Relaxed point defects in RbAu5 (P6/mmm)

Each is one defect in a periodic cell, named by the atoms that it adds and removes. Nearby atoms may have rearranged, and its site needn't be the most stable one. Unless it was free, the lattice is the bulk crystal's, which may come from another functional.

One Rb vacancy (Au45Rb8), relaxed in r2SCAN:
53
Lattice="-8.7647 -5.0603 0 8.7647 -5.0603 0 0 0 13.3842" pbc="T T T"
Au 0 -6.902 0
Rb -2.922 -5.06 0
Rb 2.922 -5.06 0
Au -5.977 -3.451 0
Au 5.977 -3.451 0
Au 0 -3.219 0
Au -2.787 -1.609 0
Au 2.787 -1.609 0
Au -1.467 -7.579 2.242
Au 1.467 -7.579 2.242
Au -5.83 -5.06 2.242
Au 0 -5.06 2.176
Au 5.83 -5.06 2.242
Au -4.382 -2.53 2.176
Au -1.467 -2.542 2.242
Au 1.467 -2.542 2.242
Au 4.382 -2.53 2.176
Rb -2.922 -5.06 4.449
Rb 2.922 -5.06 4.449
Rb 0 0 4.377
Au 0 -6.744 4.456
Au -5.84 -3.372 4.456
Au 0 -3.377 4.456
Au 5.84 -3.372 4.456
Au -2.925 -1.689 4.456
Au 2.925 -1.689 4.456
Au -1.464 -7.585 6.692
Au 1.464 -7.585 6.692
Au -5.837 -5.06 6.692
Au 0 -5.06 6.692
Au 5.837 -5.06 6.692
Au -4.382 -2.53 6.692
Au -1.464 -2.535 6.692
Au 1.464 -2.535 6.692
Au 4.382 -2.53 6.692
Au 0 -6.744 8.928
Rb -2.922 -5.06 8.935
Rb 2.922 -5.06 8.935
Au -5.84 -3.372 8.928
Au 0 -3.377 8.928
Au 5.84 -3.372 8.928
Au -2.925 -1.689 8.928
Au 2.925 -1.689 8.928
Rb 0 0 9.008
Au -1.467 -7.579 11.143
Au 1.467 -7.579 11.143
Au -5.83 -5.06 11.143
Au 5.83 -5.06 11.143
Au -1.467 -2.542 11.143
Au 1.467 -2.542 11.143
Au 0 -5.06 11.208
Au -4.382 -2.53 11.208
Au 4.382 -2.53 11.208

One Au vacancy (Au44Rb9), relaxed in r2SCAN:
53
Lattice="-8.7647 -5.0603 0 8.7647 -5.0603 0 0 0 13.3842" pbc="T T T"
Rb 0 -10.014 0
Au -2.916 -8.431 0
Au 2.916 -8.431 0
Rb -2.829 -5.114 0
Rb 2.829 -5.114 0
Au 0 -3.38 0
Au -2.922 -1.687 0
Au 2.922 -1.687 0
Au -4.371 -7.59 2.226
Au -1.421 -7.568 2.201
Au 1.421 -7.568 2.201
Au 4.371 -7.59 2.226
Au -5.85 -5.051 2.226
Au 0 -5.106 2.201
Au 5.85 -5.051 2.226
Au -1.456 -2.54 2.226
Au 1.456 -2.54 2.226
Rb 0 -10.111 4.448
Rb -2.913 -5.065 4.448
Rb 2.913 -5.065 4.448
Au 0 -6.747 4.461
Au -5.833 -3.379 4.459
Au 0 -3.362 4.459
Au 5.833 -3.379 4.459
Au -2.922 -1.687 4.451
Au 2.922 -1.687 4.451
Au -4.38 -7.581 6.692
Au -1.462 -7.591 6.692
Au 1.462 -7.591 6.692
Au 4.38 -7.581 6.692
Au -5.853 -5.063 6.692
Au 0 -5.059 6.692
Au 5.853 -5.063 6.692
Au -1.468 -2.537 6.692
Au 1.468 -2.537 6.692
Rb 0 -10.111 8.936
Au 0 -6.747 8.923
Rb -2.913 -5.065 8.936
Rb 2.913 -5.065 8.936
Au -5.833 -3.379 8.926
Au 0 -3.362 8.926
Au 5.833 -3.379 8.926
Au -2.922 -1.687 8.934
Au 2.922 -1.687 8.934
Au -4.371 -7.59 11.158
Au -1.421 -7.568 11.183
Au 1.421 -7.568 11.183
Au 4.371 -7.59 11.158
Au -5.85 -5.051 11.158
Au 0 -5.106 11.183
Au 5.85 -5.051 11.158
Au -1.456 -2.54 11.158
Au 1.456 -2.54 11.158
